Relaxed structures from a DFT study of an O vacancy holding one H in amorphous In-Ga-Zn oxide (In:Ga:Zn = 2:3:1)

They can include metastable forms and reference structures, such as a clean host or a free molecule. Learned potentials proposed many of the starting structures, and made any amorphous part.

A periodic cell (Ga36HIn24O101Zn12, charge +1), relaxed in r2SCAN:
174
Lattice="12.9499 0 0 0 12.9499 0 0 0 12.9499" pbc="T T T"
O 11.741 9.703 0.004
In 11.6 3.2 0.194
O 7.902 6.364 0.154
O 0.184 6.926 0.152
Ga 0.341 12.88 0.332
Zn 9.974 10.408 0.443
O 0.27 1.891 0.565
O 6.307 8.788 0.614
O 4.989 0.763 0.683
Zn 9.553 5.602 0.783
O 6.759 11.382 0.938
In 6.528 5.164 1.248
O 1.502 11.585 1.23
O 3.091 5.497 1.4
O 10.08 2.058 1.486
In 12.178 8.381 1.545
O 9.489 11.997 1.529
O 2.633 2.445 1.593
Ga 8.315 2.517 1.606
In 3.025 0.18 1.654
O 5.473 3.371 1.702
In 1.077 5.706 1.78
O 1.893 8.317 1.825
O 12.102 12.609 1.773
O 12.438 4.323 1.851
O 10.44 6.858 1.9
Ga 7.771 12.48 1.94
In 3.954 7.744 2.084
Ga 6.622 9.838 2.129
O 8.269 4.287 2.209
O 10.223 9.54 2.237
Ga 10.861 0.791 2.544
O 7.412 1.188 2.527
In 0.755 2.497 2.643
O 5.627 6.48 2.567
Zn 5.484 1.321 2.659
In 3.706 3.95 2.766
O 4.959 9.533 2.861
O 7.74 8.454 3.016
O 4.462 12.489 2.985
O 0.075 6.912 3.141
Ga 9.537 8.047 3.078
In 0.496 11.646 3.107
O 12.906 9.583 3.242
O 1.64 0.544 3.33
Zn 11.452 5.751 3.297
Ga 9.599 11.034 3.263
O 7.637 11.197 3.387
O 12.013 1.887 3.568
O 1.639 4.209 3.631
Ga 1.385 8.247 3.687
Ga 4.108 10.886 3.795
Ga 6.72 7.15 3.875
O 3.095 7.596 4.044
H 2.518 10.685 4.017
O 10.228 12.679 3.952
O 4.39 2.157 4.051
Ga 8.499 4.264 4.097
O 9.266 2.48 4.407
O 8.117 6.105 4.48
O 10.661 7.547 4.506
O 4.447 4.769 4.613
O 10.284 4.89 4.568
Zn 2.832 1.227 4.748
O 9.999 10.113 4.792
In 11.196 3.022 5.067
O 7.067 3.47 5.074
In 11.869 9.251 5.172
O 12.605 11.563 5.201
Zn 6.88 11.703 5.199
Ga 5.255 3.266 5.28
O 5.816 7.687 5.357
O 4.986 11.115 5.391
Ga 1.389 4.389 5.502
O 0.895 8.691 5.542
In 4.003 6.531 5.591
Ga 11.02 12.611 5.619
Ga 8.082 1.988 5.733
Ga 9.585 6.554 5.683
O 6.964 0.562 5.867
O 2.246 2.869 6.025
O 12.544 4.343 6.04
O 1.978 6.012 6.145
O 2.348 0.265 6.313
O 11.347 1.33 6.287
O 8.729 8.132 6.434
Ga 9.404 9.985 6.537
In 1.25 11.539 6.55
O 7.559 10.373 6.565
Ga 6.873 8.468 6.664
Ga 1.142 7.481 6.911
O 5.223 2.743 7.044
O 10.047 11.799 6.957
Ga 4.348 10.773 7.06
O 11.173 9.461 7.257
Ga 1.919 1.746 7.426
O 8.854 2.492 7.367
O 9.939 5.958 7.396
O 2.644 10.317 7.404
Zn 5.856 0.854 7.481
O 12.376 7.067 7.492
O 4.459 5.963 7.589
O 5.422 9.329 7.648
Ga 12.115 5.201 7.689
O 5.179 12.067 8.143
In 10.876 1.941 8.209
Ga 4.981 4.224 8.174
O 6.995 7.314 8.191
Zn 6.707 10.802 8.305
O 0.321 1.812 8.417
O 2.168 7.812 8.399
O 0.409 11.773 8.407
Ga 8.78 6.965 8.504
In 11.38 11.233 8.526
O 0.76 4.925 8.65
O 11.297 3.899 8.783
O 2.945 1.149 8.869
Ga 7.779 2.727 8.876
Ga 11.59 8.073 8.902
O 3.387 3.885 9.022
In 5.072 7.741 9.024
O 7.097 1.006 9.054
O 6.545 4.096 9.149
In 2.56 5.834 9.092
O 9.721 8.474 9.236
O 11.018 0.248 9.313
In 2.08 9.748 9.469
O 12.652 9.441 9.629
O 8.047 10.988 9.598
In 1.082 0.275 9.829
Zn 0.28 3.412 9.752
Zn 4.304 12.742 9.903
O 9.08 2.96 10.14
O 8.659 5.948 10.07
O 4.016 9.172 10.106
Ga 3.265 2.505 10.207
O 4.547 6.094 10.234
O 11.652 6.659 10.232
O 2.575 11.751 10.272
Ga 7.486 12.654 10.314
Ga 9.185 9.794 10.423
In 10.343 4.789 10.48
O 10.682 10.923 10.642
In 6.691 5.66 10.664
O 4.757 1.622 10.797
O 1.425 2.197 10.843
O 6.516 7.875 10.997
O 5.902 12.07 11.046
O 1.867 6.205 11.104
Ga 10.758 12.894 11.095
O 8.849 0.189 11.428
O 12.409 4.328 11.447
Ga 0.051 6.096 11.381
Ga 12.492 10.214 11.379
O 1.373 9.692 11.634
O 12.653 12.261 11.592
O 10.891 1.652 11.841
Ga 9.068 2.089 11.761
O 3.297 3.485 12.046
In 4.908 9.108 11.952
In 3.645 5.604 12.166
O 8.886 9.316 12.16
Zn 2.43 11.295 12.218
O 5.712 4.771 12.296
O 9.873 4.22 12.5
Ga 7.604 8.052 12.504
O 2.22 0.427 12.633
In 5.35 2.59 12.568
Ga 1.977 2.299 12.686
O 7.593 2.424 12.836
Zn 1.814 8.204 12.783
Ga 5.446 12.116 12.816
O 3.737 7.643 12.882
O 4.154 10.825 12.903

A periodic cell (Ga36HIn24O101Zn12, charge +1), relaxed in HSE06:
174
Lattice="12.9499 0 0 0 12.9499 0 0 0 12.9499" pbc="T T T"
In 11.632 3.172 0.151
O 7.914 6.375 0.223
O 0.176 6.924 0.156
Ga 0.338 12.849 0.328
Zn 9.974 10.384 0.436
O 0.283 1.828 0.53
O 6.323 8.802 0.593
O 4.986 0.758 0.682
Zn 9.571 5.6 0.813
O 6.74 11.389 0.953
O 1.497 11.58 1.237
In 6.53 5.162 1.266
O 3.07 5.488 1.41
O 10.086 2.04 1.466
In 12.175 8.381 1.543
O 9.478 11.978 1.515
O 2.637 2.417 1.586
Ga 8.329 2.513 1.605
In 3.01 0.171 1.659
O 5.458 3.384 1.698
O 12.558 4.225 1.74
In 1.057 5.686 1.764
O 1.89 8.313 1.833
O 12.103 12.593 1.781
O 10.458 6.869 1.939
Ga 7.773 12.475 1.94
In 3.936 7.729 2.1
Ga 6.609 9.838 2.116
O 8.265 4.274 2.219
O 10.228 9.541 2.238
Ga 10.882 0.801 2.538
O 7.409 1.186 2.503
Zn 5.478 1.313 2.649
In 0.754 2.494 2.602
O 5.627 6.493 2.561
In 3.692 3.938 2.76
O 4.95 9.527 2.848
O 7.73 8.47 3.014
O 4.442 12.478 2.974
O 0.093 6.894 3.138
Ga 9.522 8.068 3.079
In 0.498 11.638 3.104
O 12.905 9.574 3.245
Ga 9.605 11.051 3.246
O 1.63 0.538 3.326
O 7.645 11.208 3.388
O 12.019 1.91 3.55
Zn 11.428 5.922 3.487
O 1.648 4.177 3.63
Ga 1.382 8.24 3.692
Ga 4.104 10.877 3.787
Ga 6.711 7.167 3.872
O 10.244 12.692 3.938
O 4.394 2.159 4.048
H 2.508 10.665 4.015
Ga 8.506 4.274 4.102
O 3.091 7.599 4.057
O 9.269 2.497 4.417
O 8.113 6.118 4.456
O 10.63 7.571 4.536
O 4.438 4.767 4.605
O 10.278 4.894 4.606
Zn 2.815 1.239 4.744
O 10.03 10.152 4.778
In 11.203 3.028 5.046
O 7.075 3.49 5.082
In 11.87 9.278 5.183
O 12.627 11.566 5.205
Zn 6.866 11.728 5.195
Ga 5.263 3.272 5.266
O 5.805 7.681 5.359
O 4.97 11.116 5.385
Ga 1.413 4.375 5.486
O 0.861 8.646 5.542
In 4.002 6.521 5.589
Ga 11.034 12.618 5.602
Ga 8.088 2.011 5.743
Ga 9.501 6.606 5.719
O 6.968 0.59 5.862
O 2.258 2.867 6.038
O 12.568 4.329 6.028
O 1.98 6.001 6.142
O 2.338 0.274 6.318
O 11.354 1.342 6.266
O 8.67 8.212 6.325
Ga 9.388 10.012 6.504
O 7.548 10.423 6.574
In 1.248 11.563 6.572
Ga 6.85 8.508 6.651
Ga 1.123 7.453 6.916
O 10.07 11.803 6.939
O 5.227 2.767 7.032
Ga 4.34 10.783 7.057
O 11.147 9.455 7.251
Ga 1.925 1.75 7.433
O 8.863 2.486 7.38
O 9.817 6.01 7.414
O 2.633 10.329 7.409
Zn 5.867 0.87 7.477
O 12.36 7.018 7.514
O 4.466 5.976 7.591
O 5.408 9.343 7.65
Ga 12.203 5.151 7.698
O 5.17 12.081 8.133
In 10.897 1.94 8.185
Ga 4.988 4.234 8.165
O 7 7.374 8.191
Zn 6.699 10.822 8.307
O 0.33 1.807 8.427
O 2.134 7.796 8.408
O 0.383 11.792 8.405
In 11.372 11.227 8.515
Ga 8.74 6.957 8.583
O 0.814 4.889 8.663
O 11.287 3.908 8.755
O 2.953 1.16 8.871
Ga 7.791 2.738 8.882
Ga 11.573 8.053 8.909
O 3.416 3.899 9.043
In 5.092 7.737 9.026
O 7.099 1.023 9.059
O 6.554 4.113 9.137
In 2.581 5.841 9.12
O 10.989 0.251 9.285
O 9.712 8.466 9.251
In 2.099 9.723 9.471
O 12.638 9.428 9.621
O 8.029 10.99 9.616
In 1.108 0.264 9.819
Zn 0.297 3.389 9.772
Zn 4.313 12.75 9.903
O 8.636 5.941 10.133
O 4.021 9.134 10.114
Ga 3.281 2.512 10.212
O 9.068 2.99 10.16
O 4.541 6.103 10.248
O 11.649 6.644 10.244
O 2.578 11.734 10.243
Ga 7.487 12.668 10.315
Ga 9.182 9.803 10.419
In 10.345 4.787 10.478
O 10.68 10.929 10.621
In 6.664 5.632 10.681
O 4.766 1.64 10.81
O 1.453 2.165 10.843
O 6.512 7.835 11.014
O 1.866 6.192 11.12
O 5.907 12.103 11.052
Ga 10.76 12.9 11.065
O 8.856 0.2 11.415
O 12.42 4.313 11.413
Ga 0.049 6.083 11.389
Ga 12.493 10.207 11.365
O 1.376 9.682 11.618
O 12.652 12.245 11.584
O 10.892 1.652 11.816
Ga 9.071 2.09 11.76
In 4.906 9.068 11.961
O 3.294 3.479 12.058
O 8.886 9.3 12.146
In 3.638 5.59 12.185
Zn 2.441 11.287 12.197
O 5.707 4.775 12.317
O 9.927 4.242 12.509
Ga 7.613 8.032 12.505
O 2.249 0.389 12.63
In 5.349 2.587 12.583
Ga 1.996 2.256 12.682
O 7.605 2.44 12.837
Zn 1.812 8.199 12.791
Ga 5.44 12.112 12.815
O 3.736 7.624 12.902
O 11.747 9.685 12.941
O 4.166 10.805 12.863

A periodic cell (Ga36HIn24O101Zn12, net moment 1 μB), relaxed in r2SCAN:
174
Lattice="12.9499 0 0 0 12.9499 0 0 0 12.9499" pbc="T T T"
O 11.754 9.694 0.012
O 0.177 6.96 0.137
In 11.569 3.198 0.203
O 7.907 6.348 0.172
Ga 0.318 12.858 0.43
O 0.239 1.894 0.539
Zn 9.983 10.37 0.456
O 4.985 0.759 0.638
O 6.299 8.777 0.636
Zn 9.558 5.604 0.814
O 6.778 11.364 0.948
In 6.527 5.128 1.223
O 1.53 11.601 1.293
O 3.111 5.474 1.357
O 10.076 2.023 1.489
O 2.636 2.528 1.494
O 9.519 11.963 1.529
In 3.017 0.243 1.623
Ga 8.306 2.49 1.596
In 12.25 8.452 1.599
O 5.475 3.339 1.675
O 12.476 4.384 1.813
In 1.127 5.825 1.799
O 1.891 8.239 1.784
O 10.441 6.849 1.922
Ga 7.808 12.451 1.945
O 12.14 12.588 1.905
In 4.006 7.774 2.068
O 8.268 4.257 2.206
Ga 6.618 9.832 2.161
O 10.283 9.535 2.26
O 7.406 1.158 2.514
Ga 10.895 0.805 2.6
Zn 5.475 1.247 2.644
In 0.718 2.618 2.578
O 5.644 6.437 2.568
In 3.71 3.935 2.73
O 4.991 9.506 2.915
O 4.448 12.4 2.883
O 7.776 8.433 3.022
O 0.067 6.99 3.144
Ga 9.58 8.052 3.1
O 1.577 0.77 3.155
Zn 11.486 5.772 3.292
O 0.031 9.672 3.291
Ga 9.649 11.035 3.276
In 0.675 11.743 3.312
O 7.672 11.173 3.389
O 12.003 1.963 3.575
O 1.657 4.243 3.629
H 2.618 10.004 3.646
Ga 1.482 8.355 3.692
Ga 3.967 10.889 3.844
Ga 6.747 7.129 3.857
O 4.355 2.052 4.039
O 3.08 7.401 3.967
O 10.181 12.704 3.985
Ga 8.504 4.246 4.092
O 9.266 2.481 4.423
O 8.119 6.069 4.507
O 10.688 7.565 4.539
O 4.411 4.657 4.616
O 10.308 4.888 4.555
Zn 2.783 1.04 4.687
O 10.015 10.094 4.806
O 2.434 12.057 4.902
O 7.045 3.419 5.032
In 11.184 3.015 5.113
Ga 5.246 3.156 5.244
In 11.942 9.314 5.205
Zn 6.873 11.641 5.182
O 5.824 7.63 5.345
O 12.546 11.584 5.338
O 5.008 11.039 5.37
Ga 1.39 4.313 5.481
In 4.017 6.452 5.547
O 0.929 8.599 5.538
Ga 8.066 1.959 5.719
Ga 9.62 6.53 5.668
Ga 10.967 12.596 5.662
O 6.973 0.512 5.856
O 2.061 2.613 5.933
O 12.558 4.304 6.076
O 2.018 5.886 6.209
O 11.275 1.324 6.341
O 8.723 8.077 6.481
Ga 9.399 9.938 6.542
O 7.545 10.312 6.57
In 1.314 11.912 6.643
Ga 6.848 8.431 6.661
Ga 1.188 7.415 6.898
O 5.225 2.678 7.024
Ga 4.307 10.742 7.02
O 9.978 11.758 6.979
O 11.171 9.434 7.281
O 8.788 2.492 7.367
O 9.981 5.954 7.388
Zn 5.888 0.797 7.482
Ga 1.6 1.782 7.48
O 4.504 5.915 7.539
O 12.433 7.043 7.531
O 2.592 10.467 7.478
O 5.371 9.3 7.611
Ga 12.084 5.192 7.707
Ga 4.975 4.183 8.122
O 5.156 12.036 8.136
O 6.958 7.319 8.217
In 10.771 1.943 8.273
Zn 6.675 10.75 8.304
O 2.279 7.776 8.351
Ga 8.768 6.975 8.459
In 11.353 11.233 8.518
O 0.381 11.793 8.513
O 0.106 1.821 8.557
O 2.783 1.117 8.741
O 0.735 4.85 8.656
O 11.225 3.921 8.802
Ga 7.732 2.7 8.886
O 3.36 3.842 8.933
In 4.95 7.71 8.94
Ga 11.596 8.068 8.893
O 7.1 0.959 9.072
In 2.52 5.779 9.087
O 6.498 4.057 9.156
O 9.72 8.45 9.241
O 10.854 0.203 9.319
In 2.074 9.774 9.459
O 12.686 9.401 9.64
O 8.024 10.935 9.603
Zn 0.177 3.42 9.831
In 1.063 0.248 9.949
Zn 4.323 12.66 9.934
O 8.623 5.93 10.015
Ga 3.232 2.468 10.122
O 9.055 2.927 10.131
O 4.009 9.172 10.088
O 4.507 6.078 10.201
O 11.635 6.65 10.236
O 2.598 11.761 10.325
Ga 7.5 12.603 10.328
Ga 9.182 9.758 10.432
In 10.299 4.808 10.496
In 6.652 5.685 10.612
O 10.689 10.88 10.645
O 4.702 1.561 10.712
O 1.422 2.201 10.82
O 6.516 7.856 11.022
O 1.844 6.186 11.094
O 5.917 12.037 11.073
Ga 10.747 12.868 11.117
Ga 0.024 6.108 11.405
Ga 12.489 10.192 11.379
O 8.837 0.143 11.474
O 12.382 4.337 11.476
O 1.378 9.706 11.638
O 12.62 12.26 11.651
O 10.874 1.656 11.816
Ga 9.047 2.053 11.75
In 4.924 9.087 11.924
O 3.317 3.465 11.95
In 3.638 5.584 12.153
O 8.887 9.288 12.174
O 5.718 4.755 12.259
Zn 2.421 11.283 12.286
In 5.322 2.573 12.511
O 9.85 4.226 12.509
Ga 7.596 8.033 12.534
O 2.176 0.427 12.616
Ga 1.963 2.309 12.652
Zn 1.829 8.187 12.739
O 7.579 2.404 12.822
Ga 5.449 12.077 12.846
O 3.751 7.628 12.86
O 4.165 10.783 12.895

A periodic cell (Ga36HIn24O101Zn12, net moment 1 μB), relaxed in HSE06:
174
Lattice="12.9499 0 0 0 12.9499 0 0 0 12.9499" pbc="T T T"
O 11.762 9.676 0
O 0.163 6.955 0.135
In 11.604 3.17 0.165
O 7.902 6.348 0.215
Zn 9.984 10.342 0.446
Ga 0.315 12.826 0.429
O 0.255 1.83 0.51
O 4.987 0.753 0.642
O 6.319 8.796 0.603
Zn 9.566 5.6 0.832
O 6.76 11.374 0.959
In 6.525 5.127 1.254
O 1.524 11.591 1.297
O 3.077 5.459 1.368
O 10.086 2.008 1.47
O 2.65 2.49 1.492
O 9.507 11.942 1.51
In 3.01 0.224 1.625
Ga 8.325 2.488 1.593
In 12.247 8.45 1.597
O 5.459 3.351 1.682
O 12.585 4.29 1.694
In 1.088 5.788 1.77
O 1.875 8.232 1.794
Ga 7.811 12.448 1.943
O 12.145 12.574 1.916
O 10.444 6.853 1.957
In 3.975 7.768 2.093
Ga 6.606 9.833 2.141
O 8.264 4.246 2.215
O 10.287 9.532 2.257
O 7.408 1.157 2.49
In 0.73 2.593 2.548
Ga 10.918 0.816 2.593
Zn 5.475 1.249 2.639
O 5.636 6.458 2.56
In 3.692 3.922 2.729
O 4.98 9.504 2.89
O 4.431 12.405 2.889
O 7.759 8.451 3.011
O 0.077 6.964 3.134
Ga 9.556 8.071 3.096
O 1.574 0.754 3.151
O 0.028 9.653 3.296
Ga 9.657 11.053 3.253
In 0.688 11.727 3.31
O 7.68 11.185 3.387
Zn 11.442 5.944 3.489
O 12.007 1.99 3.555
O 1.662 4.202 3.626
H 2.603 10.028 3.62
Ga 1.459 8.328 3.698
Ga 3.965 10.885 3.837
Ga 6.728 7.155 3.855
O 4.367 2.061 4.044
O 3.077 7.429 3.998
O 10.194 12.72 3.968
Ga 8.507 4.262 4.099
O 9.264 2.5 4.43
O 8.107 6.088 4.471
O 4.399 4.665 4.613
O 10.293 4.896 4.61
O 10.649 7.583 4.561
Zn 2.787 1.037 4.677
O 10.049 10.141 4.788
O 2.423 12.055 4.909
O 7.052 3.448 5.046
In 11.187 3.025 5.091
Ga 5.252 3.174 5.239
In 11.939 9.343 5.215
Zn 6.858 11.673 5.173
O 5.807 7.634 5.348
O 12.559 11.585 5.334
O 4.997 11.029 5.366
Ga 1.422 4.287 5.469
O 0.884 8.557 5.54
In 4.014 6.45 5.557
Ga 10.981 12.603 5.64
Ga 8.069 1.987 5.729
Ga 9.518 6.594 5.708
O 6.968 0.548 5.851
O 2.081 2.599 5.947
O 12.589 4.279 6.064
O 2.015 5.875 6.2
O 11.283 1.336 6.316
O 8.659 8.184 6.331
Ga 9.38 9.974 6.502
Ga 6.83 8.484 6.641
O 7.532 10.382 6.579
In 1.32 11.906 6.645
Ga 1.155 7.381 6.901
O 5.233 2.713 7.021
Ga 4.306 10.746 7.022
O 10.006 11.766 6.964
O 11.147 9.428 7.276
O 8.802 2.483 7.378
O 9.819 6.009 7.409
Zn 5.894 0.82 7.481
Ga 1.605 1.758 7.477
O 12.395 6.982 7.534
O 2.592 10.463 7.483
O 4.509 5.94 7.556
O 5.369 9.313 7.627
Ga 12.196 5.127 7.717
Ga 4.99 4.202 8.128
O 5.147 12.056 8.124
In 10.801 1.941 8.245
O 6.978 7.378 8.202
Zn 6.673 10.785 8.304
O 2.207 7.759 8.367
In 11.354 11.227 8.505
O 0.365 11.803 8.501
O 0.115 1.824 8.559
Ga 8.725 6.953 8.562
O 2.793 1.131 8.747
O 0.804 4.815 8.675
O 11.217 3.936 8.762
Ga 7.752 2.713 8.892
Ga 11.574 8.047 8.888
O 3.401 3.865 8.972
In 5.022 7.708 8.976
O 7.102 0.982 9.077
In 2.556 5.798 9.119
O 6.52 4.078 9.152
O 10.851 0.209 9.294
O 9.706 8.442 9.252
In 2.091 9.742 9.454
O 12.666 9.386 9.63
O 8.012 10.946 9.619
Zn 0.21 3.392 9.848
In 1.087 0.229 9.931
Zn 4.329 12.671 9.934
Ga 3.245 2.473 10.128
O 9.058 2.954 10.146
O 8.603 5.924 10.107
O 4.009 9.121 10.101
O 4.513 6.083 10.229
O 11.633 6.636 10.239
O 2.601 11.74 10.295
Ga 7.504 12.623 10.328
Ga 9.183 9.772 10.424
In 10.311 4.8 10.489
O 10.689 10.888 10.625
O 4.708 1.575 10.732
In 6.636 5.639 10.666
O 1.448 2.16 10.823
O 6.505 7.816 11.027
O 1.846 6.176 11.113
O 5.925 12.069 11.074
Ga 10.756 12.875 11.088
O 12.391 4.324 11.439
Ga 0.023 6.097 11.405
Ga 12.49 10.182 11.364
O 8.851 0.159 11.455
O 1.379 9.69 11.619
O 12.624 12.243 11.642
O 10.88 1.655 11.796
Ga 9.057 2.06 11.751
In 4.912 9.05 11.941
O 3.309 3.457 11.968
In 3.625 5.568 12.18
O 8.889 9.269 12.153
O 5.702 4.747 12.298
Zn 2.428 11.273 12.262
In 5.314 2.567 12.535
O 9.902 4.241 12.514
Ga 7.602 8.014 12.523
O 2.211 0.387 12.614
Ga 1.982 2.262 12.652
Zn 1.823 8.176 12.746
O 7.593 2.42 12.822
Ga 5.447 12.075 12.838
O 3.748 7.61 12.889
O 4.175 10.773 12.857

A periodic cell (Ga36HIn24O101Zn12, charge -1), relaxed in r2SCAN:
174
Lattice="12.9499 0 0 0 12.9499 0 0 0 12.9499" pbc="T T T"
O 11.751 9.688 0.025
O 0.151 6.945 0.123
In 11.581 3.203 0.198
O 7.92 6.376 0.213
Ga 0.322 12.86 0.438
O 0.241 1.893 0.548
Zn 9.986 10.373 0.464
O 4.986 0.775 0.638
O 6.274 8.784 0.643
Zn 9.576 5.615 0.813
O 6.777 11.367 0.941
In 6.535 5.138 1.22
O 3.114 5.476 1.346
O 1.534 11.602 1.302
O 10.077 2.021 1.487
O 2.641 2.534 1.5
O 9.519 11.972 1.531
Ga 8.31 2.493 1.605
In 12.264 8.444 1.602
In 3.01 0.258 1.652
O 5.478 3.355 1.672
O 1.864 8.213 1.746
O 12.492 4.389 1.801
In 1.135 5.847 1.816
O 10.438 6.856 1.936
Ga 7.807 12.453 1.94
O 12.142 12.59 1.914
In 3.997 7.77 2.045
O 8.268 4.258 2.216
Ga 6.589 9.844 2.163
O 10.269 9.544 2.267
O 7.406 1.158 2.517
Ga 10.899 0.811 2.606
Zn 5.472 1.22 2.646
In 0.717 2.642 2.583
O 5.643 6.442 2.563
In 3.709 3.941 2.727
O 4.48 12.358 2.825
O 4.965 9.502 2.926
O 7.763 8.445 3.03
Ga 9.569 8.061 3.101
O 1.558 0.799 3.171
O 0.059 7 3.151
Zn 11.484 5.808 3.334
O 0.016 9.669 3.284
Ga 9.645 11.041 3.282
In 0.673 11.731 3.311
O 7.667 11.181 3.389
O 11.994 1.985 3.57
O 1.663 4.255 3.636
Ga 1.526 8.4 3.685
H 2.642 9.812 3.667
Ga 3.927 10.898 3.848
Ga 6.736 7.136 3.857
O 3.056 7.296 3.913
O 4.353 2.005 4.046
O 10.187 12.707 3.992
Ga 8.495 4.249 4.101
O 9.266 2.487 4.424
O 8.103 6.07 4.514
O 10.668 7.572 4.548
O 4.431 4.634 4.607
O 10.3 4.897 4.573
Zn 2.736 1.017 4.716
O 2.429 11.919 4.707
O 10.022 10.111 4.817
O 7.043 3.413 5.044
In 11.184 3.022 5.119
Ga 5.239 3.121 5.241
In 11.954 9.319 5.205
Zn 6.871 11.65 5.18
O 5.808 7.638 5.343
O 5.004 11.076 5.361
O 12.557 11.565 5.356
Ga 1.416 4.287 5.503
In 4.009 6.43 5.525
O 0.925 8.57 5.529
Ga 8.078 1.963 5.731
Ga 9.598 6.542 5.681
Ga 10.983 12.575 5.667
O 6.985 0.516 5.865
O 2.117 2.634 5.957
O 12.569 4.299 6.078
O 2.024 5.871 6.231
O 11.271 1.315 6.325
O 8.701 8.094 6.467
Ga 9.403 9.941 6.551
O 7.548 10.331 6.575
In 1.364 12.018 6.611
Ga 6.838 8.441 6.659
Ga 1.188 7.406 6.895
O 5.228 2.674 7.029
Ga 4.312 10.769 7.011
O 10.011 11.746 7.006
O 11.167 9.405 7.283
Ga 1.622 1.549 7.38
O 8.811 2.487 7.375
O 9.944 5.973 7.403
O 2.593 10.489 7.419
Zn 5.893 0.807 7.489
O 4.517 5.919 7.518
O 12.431 7.022 7.531
O 5.368 9.32 7.594
Ga 12.111 5.172 7.713
Ga 4.979 4.187 8.111
O 5.166 12.049 8.138
O 6.932 7.338 8.228
In 10.825 1.916 8.267
O 2.297 7.788 8.334
Zn 6.678 10.761 8.306
O 0.143 1.791 8.548
Ga 8.738 6.978 8.476
In 11.407 11.196 8.527
O 0.457 11.648 8.615
O 0.727 4.87 8.704
O 2.831 1.139 8.794
O 11.221 3.908 8.78
Ga 7.747 2.711 8.886
In 4.877 7.735 8.889
Ga 11.566 8.033 8.891
O 3.393 3.89 8.976
O 7.113 0.969 9.073
O 6.514 4.078 9.131
In 2.513 5.794 9.095
O 9.695 8.453 9.245
O 10.9 0.181 9.319
In 2.033 9.864 9.418
O 8.011 10.939 9.62
O 12.648 9.328 9.675
Zn 0.202 3.381 9.807
In 1.079 0.25 9.936
Zn 4.317 12.723 9.925
O 8.611 5.932 10.029
Ga 3.236 2.482 10.12
O 9.05 2.938 10.148
O 3.977 9.202 10.063
O 4.5 6.128 10.202
O 11.604 6.616 10.231
Ga 7.493 12.613 10.336
Ga 9.176 9.764 10.442
O 2.627 11.789 10.356
In 10.293 4.794 10.483
In 6.627 5.719 10.582
O 4.739 1.615 10.719
O 10.688 10.876 10.654
O 1.426 2.197 10.838
O 6.526 7.879 11.035
O 1.836 6.219 11.102
O 5.906 12.066 11.078
Ga 10.763 12.864 11.118
Ga 0.011 6.088 11.394
Ga 12.48 10.178 11.386
O 8.847 0.145 11.467
O 12.387 4.314 11.455
O 1.372 9.723 11.628
O 12.614 12.257 11.674
O 10.877 1.658 11.814
Ga 9.052 2.05 11.759
In 4.913 9.093 11.892
O 3.311 3.481 11.962
O 5.724 4.78 12.249
In 3.637 5.589 12.151
O 8.881 9.299 12.187
Zn 2.423 11.284 12.299
In 5.327 2.592 12.517
O 9.861 4.238 12.514
O 2.184 0.433 12.642
Ga 7.585 8.048 12.555
Ga 1.967 2.313 12.66
Zn 1.813 8.162 12.685
O 7.588 2.409 12.831
O 3.749 7.636 12.841
O 4.169 10.775 12.894
Ga 5.434 12.086 12.853
